Relaxed structures: Ca2CdAsSb

In Ca2CdAsSb, a fraction x of the As atoms was replaced by P. Every composition used one cell of 10 atoms with 2 of these sites, and the atoms and the lattice relaxed.

Ca2CdAsSb (Cmc21), relaxed in PBEsol (VASP):
{"group": "Cmc2_1", "cell": {"a": 4.419, "b": 16.306, "c": 7.492}, "sites": [["As", "4a", 0, 0.1788, 0.271], ["Ca", "4a", 0, 0.0353, 0.5016], ["Ca", "4a", 0, 0.2131, 0.8823], ["Cd", "4a", 0, 0.4033, 0.6734], ["Sb", "4a", 0, 0.4258, 0.2898]]}

Ca2CdAsSb (Cmc21), relaxed in LDA (GPAW):
{"group": "Cmc2_1", "cell": {"a": 4.36, "b": 16.065, "c": 7.373}, "sites": [["As", "4a", 0, 0.1785, 0.2713], ["Ca", "4a", 0, 0.0346, 0.5022], ["Ca", "4a", 0, 0.2131, 0.8811], ["Cd", "4a", 0, 0.4036, 0.6737], ["Sb", "4a", 0, 0.4255, 0.2897]]}

Ca2CdAsSb (Cmc21), relaxed in TPSS (VASP):
{"group": "Cmc2_1", "cell": {"a": 4.479, "b": 16.567, "c": 7.577}, "sites": [["As", "4a", 0, 0.1785, 0.2714], ["Ca", "4a", 0, 0.0353, 0.5011], ["Ca", "4a", 0, 0.2131, 0.8823], ["Cd", "4a", 0, 0.4033, 0.6735], ["Sb", "4a", 0, 0.4264, 0.2898]]}

Ca2CdAsSb (Cmc21), relaxed in SCAN+rVV10 (VASP):
{"group": "Cmc2_1", "cell": {"a": 4.432, "b": 16.425, "c": 7.559}, "sites": [["As", "4a", 0, 0.1786, 0.2692], ["Ca", "4a", 0, 0.0368, 0.502], ["Ca", "4a", 0, 0.2125, 0.8811], ["Cd", "4a", 0, 0.4037, 0.6728], ["Sb", "4a", 0, 0.4274, 0.293]]}

Ca4Cd2AsPSb2 (Cm), relaxed in PBEsol (VASP):
{"group": "Cm", "cell": {"a": 16.153, "b": 4.379, "c": 7.497, "beta": 90.15}, "sites": [["As", "2a", 0.1796, 0, 0.2309], ["Ca", "2a", 0.0354, 0, 0.9996], ["Ca", "2a", 0.2173, 0, 0.6175], ["Ca", "2a", 0.285, 0.5, 0.1061], ["Ca", "2a", 0.4619, 0.5, 0.5007], ["Cd", "2a", 0.0962, 0.5, 0.3286], ["Cd", "2a", 0.402, 0, 0.8264], ["P", "2a", 0.3237, 0.5, 0.7321], ["Sb", "2a", 0.075, 0.5, 0.7113], ["Sb", "2a", 0.424, 0, 0.2107]]}

Ca4Cd2AsPSb2 (Cm), relaxed in LDA (GPAW):
{"group": "Cm", "cell": {"a": 15.916, "b": 4.32, "c": 7.382, "beta": 90.17}, "sites": [["As", "2a", 0.1792, 0, 0.2308], ["Ca", "2a", 0.0347, 0, 0.9989], ["Ca", "2a", 0.2171, 0, 0.6187], ["Ca", "2a", 0.285, 0.5, 0.1078], ["Ca", "2a", 0.4628, 0.5, 0.4999], ["Cd", "2a", 0.0959, 0.5, 0.3284], ["Cd", "2a", 0.4022, 0, 0.8259], ["P", "2a", 0.324, 0.5, 0.7318], ["Sb", "2a", 0.0752, 0.5, 0.7112], ["Sb", "2a", 0.4238, 0, 0.2105]]}

Ca4Cd2AsPSb2 (Cm), relaxed in TPSS (VASP):
{"group": "Cm", "cell": {"a": 16.41, "b": 4.438, "c": 7.584, "beta": 90.11}, "sites": [["As", "2a", 0.1793, 0, 0.2306], ["Ca", "2a", 0.0355, 0, 0.0001], ["Ca", "2a", 0.2174, 0, 0.6173], ["Ca", "2a", 0.285, 0.5, 0.106], ["Ca", "2a", 0.4618, 0.5, 0.5013], ["Cd", "2a", 0.0961, 0.5, 0.3283], ["Cd", "2a", 0.4022, 0, 0.8266], ["P", "2a", 0.3237, 0.5, 0.7319], ["Sb", "2a", 0.0743, 0.5, 0.711], ["Sb", "2a", 0.4247, 0, 0.2106]]}

Ca4Cd2AsPSb2 (Cm), relaxed in SCAN+rVV10 (VASP):
{"group": "Cm", "cell": {"a": 16.268, "b": 4.397, "c": 7.551, "beta": 90.3}, "sites": [["As", "2a", 0.1791, 0, 0.2335], ["Ca", "2a", 0.0362, 0, 0.9994], ["Ca", "2a", 0.2167, 0, 0.6201], ["Ca", "2a", 0.2851, 0.5, 0.1076], ["Ca", "2a", 0.4613, 0.5, 0.4999], ["Cd", "2a", 0.0954, 0.5, 0.3278], ["Cd", "2a", 0.4032, 0, 0.8269], ["P", "2a", 0.3243, 0.5, 0.7324], ["Sb", "2a", 0.0737, 0.5, 0.7085], ["Sb", "2a", 0.4251, 0, 0.2078]]}

Ca2CdPSb (Cmc21), relaxed in PBEsol (VASP):
{"group": "Cmc2_1", "cell": {"a": 4.34, "b": 15.997, "c": 7.489}, "sites": [["Ca", "4a", 0, 0.0376, 0.498], ["Ca", "4a", 0, 0.2194, 0.8939], ["Cd", "4a", 0, 0.4024, 0.6716], ["P", "4a", 0, 0.1768, 0.267], ["Sb", "4a", 0, 0.423, 0.2876]]}

Ca2CdPSb (Cmc21), relaxed in SCAN+rVV10 (VASP):
{"group": "Cmc2_1", "cell": {"a": 4.358, "b": 16.143, "c": 7.547}, "sites": [["Ca", "4a", 0, 0.039, 0.4992], ["Ca", "4a", 0, 0.2182, 0.8912], ["Cd", "4a", 0, 0.4038, 0.6717], ["P", "4a", 0, 0.1764, 0.2655], ["Sb", "4a", 0, 0.4246, 0.2905]]}
